Relaxed crystal structures

BaBiSnF7 (P4mm), relaxed in r2SCAN:
{"group": "P4mm", "cell": {"a": 3.766, "c": 10.629}, "sites": [["Ba", "1a", 0, 0, 0], ["Bi", "1a", 0, 0, 0.353], ["Sn", "1b", 0.5, 0.5, 0.6879], ["F", "1a", 0, 0, 0.5677], ["F", "1b", 0.5, 0.5, 0.0051], ["F", "1b", 0.5, 0.5, 0.4132], ["F", "2c", 0.5, 0, 0.2261], ["F", "2c", 0.5, 0, 0.8069]]}

BaBiSnF7 (P4/nmm), relaxed in r2SCAN:
{"group": "P4/nmm", "origin": 2, "cell": {"a": 4.323, "c": 16.319}, "sites": [["Bi", "2c", 0.25, 0.25, 0.0722], ["Ba", "2c", 0.75, 0.75, 0.2499], ["Sn", "2c", 0.25, 0.25, 0.4127], ["F", "2a", 0.75, 0.25, 0], ["F", "4f", 0.75, 0.25, 0.1604], ["F", "4f", 0.75, 0.25, 0.3723], ["F", "2c", 0.25, 0.25, 0.2853], ["F", "2c", 0.75, 0.75, 0.0639]]}

BaBiSnF7 (P-1), relaxed in r2SCAN:
{"group": "P-1", "cell": {"a": 8.557, "b": 8.487, "c": 9.762, "alpha": 76.43, "beta": 76.06, "gamma": 89.98}, "sites": [["Bi", "2i", 0.2559, 0.2724, -0.0058], ["Bi", "2i", 0.2736, 0.7328, 1.0123], ["Ba", "2i", 0.4367, 0.9098, 0.3051], ["Ba", "2i", 0.924, 0.4514, 0.3189], ["Sn", "2i", 0.89, 0.9613, 0.3485], ["Sn", "2i", 0.4108, 0.4025, 0.3666], ["F", "2i", 0.3224, 0.0033, 0.0091], ["F", "2i", 0.9972, 0.3207, 0.9537], ["F", "2i", 0.0569, 0.1716, 0.226], ["F", "2i", 0.7302, 0.0945, 0.2392], ["F", "2i", 0.1725, 0.7441, 0.2377], ["F", "2i", 0.725, 0.7453, 0.2382], ["F", "2i", 0.44, 0.2119, 0.1508], ["F", "2i", 0.4767, 0.6931, 0.1325], ["F", "2i", 0.2291, 0.4678, 0.1419], ["F", "2i", 0.7276, 0.4601, 0.1417], ["F", "2i", 0.1671, 0.8725, 0.5177], ["F", "2i", 0.6154, 0.8579, 0.5114], ["F", "2i", 0.845, 0.6013, 0.5333], ["F", "2i", 0.6128, 0.3929, 0.5052]]}

BaBiSnF7 (R-3), relaxed in r2SCAN:
{"group": "R-3", "cell": {"a": 18.302, "c": 10.615}, "sites": [["Bi", "18f", 0.1378, 0.1489, 0.187], ["Ba", "18f", 0.9722, 0.2324, 0.1403], ["Sn", "18f", 0.2622, 0.1697, 0.5187], ["F", "18f", 0.9868, 0.0911, 0.2166], ["F", "18f", 0.1929, 0.1156, 0.0029], ["F", "18f", 0.1448, 0.1601, 0.3966], ["F", "18f", 0.1149, 0.2648, 0.2604], ["F", "18f", 0.2628, 0.1629, 0.2433], ["F", "18f", 0.2493, 0.2843, 0.113], ["F", "18f", 0.9835, 0.2548, 0.395]]}

BaBiSnF7 (P21), relaxed in r2SCAN:
{"group": "P2_1", "cell": {"a": 6.035, "b": 5.857, "c": 9.828, "beta": 106.97}, "sites": [["Ba", "2a", 0.0952, 0, 0.1743], ["Bi", "2a", 0.221, 0.5627, 0.491], ["Sn", "2a", 0.445, 0.9624, 0.8433], ["F", "2a", 0.0275, 0.7687, 0.6348], ["F", "2a", 0.0707, 0.2819, 0.6378], ["F", "2a", 0.2438, 0.5549, 0.2639], ["F", "2a", 0.2588, 0.3018, 0.0173], ["F", "2a", 0.2553, 0.7773, 0.9714], ["F", "2a", 0.3939, 0.8987, 0.4721], ["F", "2a", 0.4652, 0.6389, 0.7409]]}

BaBiSnF7 (P21/c), relaxed in r2SCAN:
{"group": "P2_1/c", "cell": {"a": 6.345, "b": 5.563, "c": 18.888, "beta": 90.15}, "sites": [["Ba", "4e", 0.7532, 0.4884, 0.4118], ["Bi", "4e", 0.2276, 0.526, 0.2464], ["Sn", "4e", 0.2891, 0.9381, 0.4178], ["F", "4e", 0.9925, 0.7401, 0.3165], ["F", "4e", -0.0114, 0.2443, 0.3189], ["F", "4e", 0.6504, -0.0071, 0.3682], ["F", "4e", 0.4871, 0.7608, 0.4925], ["F", "4e", 0.0629, 0.729, 0.4766], ["F", "4e", 0.393, 0.8741, 0.2349], ["F", "4e", 0.3612, 0.6039, 0.3674]]}

BaBiSnF7 (P212121), relaxed in r2SCAN:
{"group": "P2_12_12_1", "cell": {"a": 6.387, "b": 5.535, "c": 18.759}, "sites": [["Ba", "4a", 0.7465, 0.7434, 0.4116], ["Bi", "4a", 0.2272, 0.7804, 0.246], ["Sn", "4a", 0.2803, 0.1908, 0.4191], ["F", "4a", 0.9941, 0.9977, 0.3174], ["F", "4a", 0.9874, 0.4999, 0.319], ["F", "4a", 0.6523, 0.2469, 0.3684], ["F", "4a", 0.4769, 0.0233, 0.495], ["F", "4a", 0.0571, 0.9759, 0.4762], ["F", "4a", 0.3921, 0.1305, 0.2345], ["F", "4a", 0.3571, 0.8572, 0.3686]]}

BaBiSnF7 (P21/c), relaxed in r2SCAN:
{"group": "P2_1/a", "cell": {"a": 12.392, "b": 5.76, "c": 9.779, "beta": 108.31}, "sites": [["Bi", "4e", 0.1124, 0.2553, 0.9931], ["Ba", "4e", 0.4485, 0.2319, 0.3258], ["Sn", "4e", 0.2244, 0.6944, 0.3405], ["F", "4e", 0.0327, 0.5324, 0.1373], ["F", "4e", 0.002, 1.0509, 0.1263], ["F", "4e", 0.3822, 0.7388, 0.234], ["F", "4e", 0.3715, 0.5457, 0.49], ["F", "4e", 0.1277, 0.53, 0.4668], ["F", "4e", 0.1995, 0.5935, 0.9635], ["F", "4e", 0.2318, 0.3551, 0.2525]]}

BaBiSnF7 (Pca21), relaxed in r2SCAN:
{"group": "Pca2_1", "cell": {"a": 18.9, "b": 6.013, "c": 5.855}, "sites": [["Ba", "4a", 0.1627, 0.755, 0.497], ["Bi", "4a", 0.995, 0.2271, 0.5609], ["Sn", "4a", 0.1703, 0.2702, 0.9571], ["F", "4a", 0.0677, 0.9654, 0.7698], ["F", "4a", 0.0683, 1.0067, 0.2805], ["F", "4a", 0.1174, 0.6431, 0.0551], ["F", "4a", 0.2417, 0.4973, 0.8007], ["F", "4a", 0.2333, 0.0177, 0.7774], ["F", "4a", 0.9866, 0.4052, 0.8996], ["F", "4a", 0.1203, 0.351, 0.6359]]}

BaSrBiF7 (P212121), no spin, relaxed in r2SCAN:
{"group": "P2_12_12_1", "cell": {"a": 5.992, "b": 5.878, "c": 18.142}, "sites": [["Ba", "4a", 0.7417, 0.7454, 0.4152], ["Bi", "4a", 0.2301, 0.8071, 0.2494], ["Sr", "4a", 0.2493, 0.238, 0.4218], ["F", "4a", 0.9762, 1.022, 0.3215], ["F", "4a", 1.0321, 0.4963, 0.3255], ["F", "4a", 0.6149, 0.316, 0.3647], ["F", "4a", 0.5008, 0.0166, 0.506], ["F", "4a", -0.0105, 1.0074, 0.4963], ["F", "4a", 0.3837, 0.1536, 0.2413], ["F", "4a", 0.3481, 0.8532, 0.369]]}

BaSrBiF7 (C2/m), no spin, relaxed in r2SCAN:
{"group": "C2/m", "cell": {"a": 12.034, "b": 12.016, "c": 9.392, "beta": 109.45}, "sites": [["Ba", "8j", 0.1747, 0.244, 0.6801], ["Sr", "4i", 0.0828, 0, 0.3425], ["Sr", "4i", 0.4079, 0, 0.6361], ["Bi", "4g", 0, 0.2371, 0], ["Bi", "4i", 0.2372, 0, 0.0029], ["F", "4h", 0, 0.1182, 0.5], ["F", "4h", 0, 0.3692, 0.5], ["F", "4i", 0.255, 0, 0.7663], ["F", "4i", 0.3762, 0, 0.2298], ["F", "8j", 0.0706, 0.3193, 0.2283], ["F", "8j", 0.0752, 0.1176, 0.8441], ["F", "8j", 0.1543, 0.1138, 0.1518], ["F", "8j", 0.1661, 0.3324, 0.9927], ["F", "8j", 0.2421, 0.1234, 0.4834]]}

BaBiSnF7 (P212121), relaxed in r2SCAN+rVV10:
{"group": "P2_12_12_1", "cell": {"a": 6.364, "b": 5.419, "c": 18.607}, "sites": [["Ba", "4a", 0.7461, 0.7455, 0.4119], ["Bi", "4a", 0.2286, 0.779, 0.2473], ["Sn", "4a", 0.2799, 0.2007, 0.4192], ["F", "4a", 0.997, 1.0012, 0.3182], ["F", "4a", 0.9901, 0.5013, 0.3186], ["F", "4a", 0.6523, 0.2501, 0.3694], ["F", "4a", 0.4768, 0.0267, 0.4957], ["F", "4a", 0.057, 0.9792, 0.4764], ["F", "4a", 0.3858, 0.1447, 0.2359], ["F", "4a", 0.3561, 0.8561, 0.3692]]}

BaBiSnF7 (P-1), relaxed in r2SCAN:
{"group": "P-1", "cell": {"a": 7.371, "b": 8.422, "c": 11.271, "alpha": 73.46, "beta": 80.55, "gamma": 73.78}, "sites": [["Ba", "2i", 0.2437, 0.4066, 0.096], ["Ba", "2i", 0.2413, 0.9088, 0.0922], ["Bi", "2i", 0.245, 0.046, 0.4209], ["Bi", "2i", 0.2665, 0.8068, 0.748], ["Sn", "2i", 0.2111, 0.2898, 0.7902], ["Sn", "2i", 0.2894, 0.5346, 0.4043], ["F", "2i", 0.0211, 0.2589, 0.9562], ["F", "2i", 0.09, 0.1301, 0.2273], ["F", "2i", 0.0893, 0.8415, 0.549], ["F", "2i", 0.1119, 0.6543, 0.2574], ["F", "2i", 0.1398, 0.5306, 0.8505], ["F", "2i", 0.1512, 0.0015, 0.8594], ["F", "2i", 0.1813, 0.3373, 0.3574], ["F", "2i", 0.1941, 0.0783, 0.617], ["F", "2i", 0.3437, 0.7927, 0.3253], ["F", "2i", 0.3678, 0.6733, 0.9508], ["F", "2i", 0.3864, 0.1802, 0.9492], ["F", "2i", 0.4767, 0.1133, 0.2314], ["F", "2i", 0.4712, 0.8345, 0.5551], ["F", "2i", 0.4783, 0.4793, 0.2531]]}

BaBiSnF7 (P-1), relaxed in r2SCAN+rVV10:
{"group": "P-1", "cell": {"a": 7.3, "b": 8.327, "c": 11.15, "alpha": 73.94, "beta": 80.87, "gamma": 73.81}, "sites": [["Ba", "2i", 0.2412, 0.4073, 0.0958], ["Ba", "2i", 0.243, 0.908, 0.0929], ["Bi", "2i", 0.2479, 0.0483, 0.4208], ["Bi", "2i", 0.2655, 0.8019, 0.7483], ["Sn", "2i", 0.2134, 0.2858, 0.7861], ["Sn", "2i", 0.2883, 0.5369, 0.4089], ["F", "2i", 0.0191, 0.2636, 0.9548], ["F", "2i", 0.0851, 0.1323, 0.2269], ["F", "2i", 0.0944, 0.8382, 0.5488], ["F", "2i", 0.1065, 0.6612, 0.2625], ["F", "2i", 0.1428, 0.5338, 0.8473], ["F", "2i", 0.1515, 0.0019, 0.86], ["F", "2i", 0.1751, 0.3427, 0.3583], ["F", "2i", 0.1942, 0.08, 0.6183], ["F", "2i", 0.3495, 0.7931, 0.3267], ["F", "2i", 0.3691, 0.6725, 0.9508], ["F", "2i", 0.3855, 0.1789, 0.9496], ["F", "2i", 0.4732, 0.1124, 0.2301], ["F", "2i", 0.4787, 0.8338, 0.5529], ["F", "2i", 0.4746, 0.4814, 0.2538]]}
